Relaxed structures: P-3m1 NiTe2(0001) on Pnnm FeSe2(001)

9 cells of NiTe2(0001) on 4 of FeSe2(001), with [2-1-10] along [210]; the film is strained by −0.5% and −4.6% in the plane and +4.4% along its normal. The learned potential PET-MAD placed the film on the substrate, for up to three pairs of terminations. DFT then relaxed up to 6 Å on each side of the interface, with the rest of the substrate held and the rest of the film rigid, and the same atoms of each slab alone.

The interface (52 Fe, 27 Ni, 104 Se and 54 Te atoms), relaxed in r2SCAN+rVV10:
237
Lattice="9.5407 5.745 0 -9.5407 5.745 0 0 0 51.2" pbc="T T F"
Se 0.958 2.055 6.673
Se -5.728 3.684 6.666
Se -0.958 3.684 6.666
Se 3.812 3.684 6.666
Se -3.813 7.8 6.673
Se 0.958 7.8 6.673
Se 5.728 7.8 6.673
Se -0.958 9.429 6.666
Fe -4.77 5.743 6.962
Fe 0 5.743 6.962
Fe 4.77 5.743 6.962
Fe 0 11.488 6.962
Fe -2.384 2.871 8.455
Fe 2.387 2.871 8.455
Se -8.148 4.964 8.52
Se -3.377 4.964 8.52
Se 1.393 4.964 8.52
Se 6.164 4.964 8.52
Se -6.162 6.523 8.522
Se -1.391 6.523 8.522
Se 3.379 6.523 8.522
Se 8.15 6.523 8.522
Fe -2.384 8.616 8.455
Fe 2.387 8.616 8.455
Se 1.018 2.126 10.252
Se -5.79 3.62 10.253
Se -1.019 3.62 10.253
Se 3.751 3.619 10.253
Fe -9.537 5.744 10.268
Fe -4.767 5.744 10.268
Fe 0.003 5.744 10.268
Fe 4.774 5.744 10.268
Se -3.752 7.871 10.252
Se 1.018 7.871 10.252
Se 5.789 7.871 10.252
Se -1.019 9.364 10.253
Fe -2.385 2.873 12.045
Fe 2.385 2.873 12.045
Se -8.174 4.995 12.045
Se -3.403 4.995 12.045
Se 1.367 4.995 12.045
Se 6.137 4.995 12.045
Se -6.137 6.495 12.045
Se -1.367 6.495 12.045
Se 3.403 6.495 12.045
Se 8.174 6.495 12.045
Fe -2.385 8.617 12.045
Fe 2.385 8.617 12.045
Fe 0 0 13.831
Se 1.018 2.122 13.831
Se -5.788 3.623 13.831
Se -1.018 3.623 13.831
Se 3.752 3.623 13.831
Fe -4.77 5.745 13.831
Fe 0 5.745 13.831
Fe 4.77 5.745 13.831
Se -3.752 7.867 13.831
Se 1.018 7.867 13.831
Se 5.788 7.867 13.831
Se -1.018 9.368 13.831
Fe -2.385 2.873 15.617
Fe 2.385 2.873 15.617
Se -8.174 4.995 15.617
Se -3.403 4.995 15.617
Se 1.367 4.995 15.617
Se 6.137 4.995 15.617
Se -6.137 6.495 15.617
Se -1.367 6.495 15.617
Se 3.403 6.495 15.617
Se 8.174 6.495 15.617
Fe -2.385 8.617 15.617
Fe 2.385 8.617 15.617
Fe 0 0 17.403
Se 1.018 2.122 17.403
Se -5.788 3.623 17.403
Se -1.018 3.623 17.403
Se 3.752 3.623 17.403
Fe -4.77 5.745 17.403
Fe 0 5.745 17.403
Fe 4.77 5.745 17.403
Se -3.752 7.867 17.403
Se 1.018 7.867 17.403
Se 5.788 7.867 17.403
Se -1.018 9.368 17.403
Fe -2.385 2.873 19.189
Fe 2.385 2.873 19.189
Se -8.174 4.995 19.189
Se -3.403 4.995 19.189
Se 1.367 4.995 19.189
Se 6.137 4.995 19.189
Se -6.137 6.495 19.189
Se -1.367 6.495 19.189
Se 3.403 6.495 19.189
Se 8.174 6.495 19.189
Fe -2.385 8.617 19.189
Fe 2.385 8.617 19.189
Fe 0 0 20.974
Se 1.018 2.122 20.974
Se -5.788 3.623 20.974
Se -1.018 3.623 20.974
Se 3.752 3.623 20.974
Fe -4.77 5.745 20.974
Fe 0 5.745 20.974
Fe 4.77 5.745 20.974
Se -3.752 7.867 20.974
Se 1.018 7.867 20.974
Se 5.788 7.867 20.974
Se -1.018 9.368 20.974
Fe -2.385 2.873 22.76
Fe 2.385 2.873 22.76
Se -8.174 4.995 22.76
Se -3.403 4.995 22.76
Se 1.367 4.995 22.76
Se 6.137 4.995 22.76
Se -6.137 6.495 22.76
Se -1.367 6.495 22.76
Se 3.403 6.495 22.76
Se 8.174 6.495 22.76
Fe -2.385 8.617 22.76
Fe 2.385 8.617 22.76
Se 1.014 2.108 24.54
Se -1.02 3.616 24.546
Se 3.742 3.617 24.543
Fe -4.774 5.738 24.548
Fe 0.008 5.737 24.541
Fe 4.77 5.742 24.539
Se -3.761 7.856 24.532
Se 1.028 7.864 24.546
Se -1.017 9.363 24.53
Fe -0.003 11.483 24.547
Se -5.788 3.623 24.552
Se 5.797 7.863 24.554
Fe 2.371 2.846 26.334
Se -3.386 4.968 26.326
Se 1.385 4.981 26.302
Se 6.144 4.979 26.29
Se -6.155 6.482 26.33
Se -1.375 6.49 26.301
Se 3.408 6.506 26.313
Se 8.171 6.486 26.332
Fe -2.393 8.606 26.298
Fe 2.393 8.623 26.341
Fe -2.37 2.86 26.356
Se -8.187 4.978 26.35
Fe 4.779 5.709 27.943
Se 0.943 1.993 28.033
Se 3.765 3.623 28.042
Fe -4.771 5.76 27.997
Fe 0.057 5.759 27.957
Se -3.796 7.839 28.018
Se 0.972 7.872 28.046
Se -1.007 9.335 27.983
Se -5.739 3.677 28.102
Se -0.926 3.677 28.063
Se 5.773 7.813 28.117
Fe -0.07 11.437 28.123
Te 7.725 6.158 30.064
Te 1.016 10.334 30.324
Te -5.34 6.227 30.497
Te 1.053 6.015 30.559
Te -2.125 8.082 30.617
Te -2.338 4.26 30.679
Te 1.108 2.488 30.853
Te 4.363 4.546 30.851
Te 4.122 8.01 30.914
Ni -1.095 10.063 31.784
Ni -1.176 2.325 31.881
Ni -7.487 6.22 31.948
Ni -4.28 8.133 31.939
Ni -1.147 6.093 31.956
Ni -4.447 4.294 32.066
Ni 1.971 7.984 32.076
Ni 2.146 4.331 32.161
Ni 5.083 6.269 32.46
Te -0.153 0.417 33.217
Te -0.208 8.096 33.233
Te -6.627 4.242 33.348
Te -0.118 4.223 33.347
Te 6.341 4.31 33.306
Te -3.309 6.187 33.286
Te 3.148 2.307 33.392
Te -3.251 2.422 33.406
Te 2.924 6.194 33.677
Te 0.653 2.401 36.28
Te -2.527 4.316 36.28
Te 3.834 4.316 36.28
Te -5.707 6.231 36.28
Te 0.653 6.231 36.28
Te 7.014 6.231 36.28
Te -2.527 8.146 36.28
Te 3.834 8.146 36.28
Te 0.653 10.061 36.28
Ni -1.491 2.402 37.642
Ni -4.671 4.317 37.642
Ni 1.69 4.317 37.642
Ni -7.851 6.232 37.642
Ni -1.491 6.232 37.642
Ni 4.87 6.232 37.642
Ni -4.671 8.147 37.642
Ni 1.69 8.147 37.642
Ni -1.491 10.062 37.642
Te -0.454 0.487 39.003
Te -3.634 2.402 39.003
Te 2.727 2.402 39.003
Te -6.814 4.317 39.003
Te -0.454 4.317 39.003
Te 5.907 4.317 39.003
Te -3.634 6.232 39.003
Te 2.727 6.232 39.003
Te -0.454 8.147 39.003
Te 0.523 2.395 41.813
Te -2.657 4.31 41.813
Te 3.703 4.31 41.813
Te -5.838 6.225 41.813
Te 0.523 6.225 41.813
Te 6.883 6.225 41.813
Te -2.658 8.14 41.813
Te 3.703 8.14 41.813
Te 0.523 10.055 41.813
Ni -1.629 2.394 43.155
Ni -4.809 4.309 43.155
Ni 1.551 4.309 43.155
Ni -7.989 6.224 43.155
Ni -1.629 6.224 43.155
Ni 4.732 6.224 43.155
Ni -4.809 8.139 43.155
Ni 1.551 8.139 43.155
Ni -1.629 10.054 43.155
Te -0.598 0.48 44.545
Te -3.778 2.395 44.545
Te 2.582 2.395 44.545
Te -6.958 4.31 44.545
Te -0.598 4.31 44.545
Te 5.763 4.31 44.545
Te -3.778 6.225 44.545
Te 2.582 6.225 44.545
Te -0.598 8.14 44.545

The strained slab of P-3m1 NiTe2(0001) alone (27 Ni and 54 Te atoms), relaxed in r2SCAN+rVV10:
81
Lattice="9.5407 5.745 0 -9.5407 5.745 0 0 0 26.88" pbc="T T F"
Te 1.01 2.326 6.571
Te -2.171 4.242 6.571
Te 4.19 4.242 6.572
Te -5.351 6.157 6.571
Te 1.009 6.156 6.571
Te 7.37 6.156 6.571
Te -2.171 8.071 6.571
Te 4.19 8.071 6.571
Te 1.009 9.986 6.571
Ni -1.146 2.326 7.944
Ni -4.326 4.241 7.944
Ni 2.034 4.241 7.944
Ni -7.506 6.156 7.944
Ni -1.146 6.156 7.944
Ni 5.215 6.156 7.944
Ni -4.326 8.071 7.944
Ni 2.034 8.071 7.944
Ni -1.146 9.986 7.944
Te -0.118 0.411 9.272
Te -3.298 2.326 9.272
Te 3.062 2.326 9.273
Te -6.479 4.241 9.272
Te -0.118 4.241 9.272
Te 6.242 4.241 9.273
Te -3.298 6.156 9.273
Te 3.062 6.156 9.273
Te -0.118 8.071 9.273
Te 0.836 2.33 12.079
Te -2.344 4.245 12.079
Te 4.016 4.245 12.079
Te -5.524 6.16 12.079
Te 0.836 6.16 12.079
Te 7.197 6.16 12.079
Te -2.344 8.075 12.079
Te 4.016 8.075 12.079
Te 0.836 9.99 12.079
Ni -1.308 2.332 13.441
Ni -4.488 4.247 13.441
Ni 1.872 4.247 13.441
Ni -7.668 6.161 13.441
Ni -1.308 6.161 13.441
Ni 5.053 6.161 13.441
Ni -4.488 8.076 13.441
Ni 1.872 8.076 13.441
Ni -1.308 9.991 13.441
Te -0.271 0.416 14.802
Te -3.451 2.331 14.802
Te 2.909 2.331 14.802
Te -6.631 4.246 14.802
Te -0.271 4.246 14.802
Te 6.09 4.246 14.802
Te -3.451 6.161 14.802
Te 2.909 6.161 14.802
Te -0.271 8.076 14.802
Te 0.706 2.324 17.611
Te -2.475 4.239 17.611
Te 3.886 4.239 17.611
Te -5.655 6.154 17.611
Te 0.706 6.154 17.611
Te 7.066 6.154 17.611
Te -2.475 8.069 17.611
Te 3.886 8.069 17.611
Te 0.706 9.984 17.611
Ni -1.446 2.324 18.953
Ni -4.626 4.239 18.953
Ni 1.734 4.239 18.953
Ni -7.807 6.154 18.953
Ni -1.446 6.154 18.953
Ni 4.914 6.154 18.953
Ni -4.626 8.069 18.953
Ni 1.734 8.069 18.953
Ni -1.446 9.983 18.953
Te -0.415 0.409 20.344
Te -3.595 2.324 20.344
Te 2.765 2.324 20.344
Te -6.776 4.239 20.344
Te -0.415 4.239 20.344
Te 5.945 4.239 20.344
Te -3.595 6.154 20.344
Te 2.765 6.154 20.344
Te -0.415 8.069 20.344
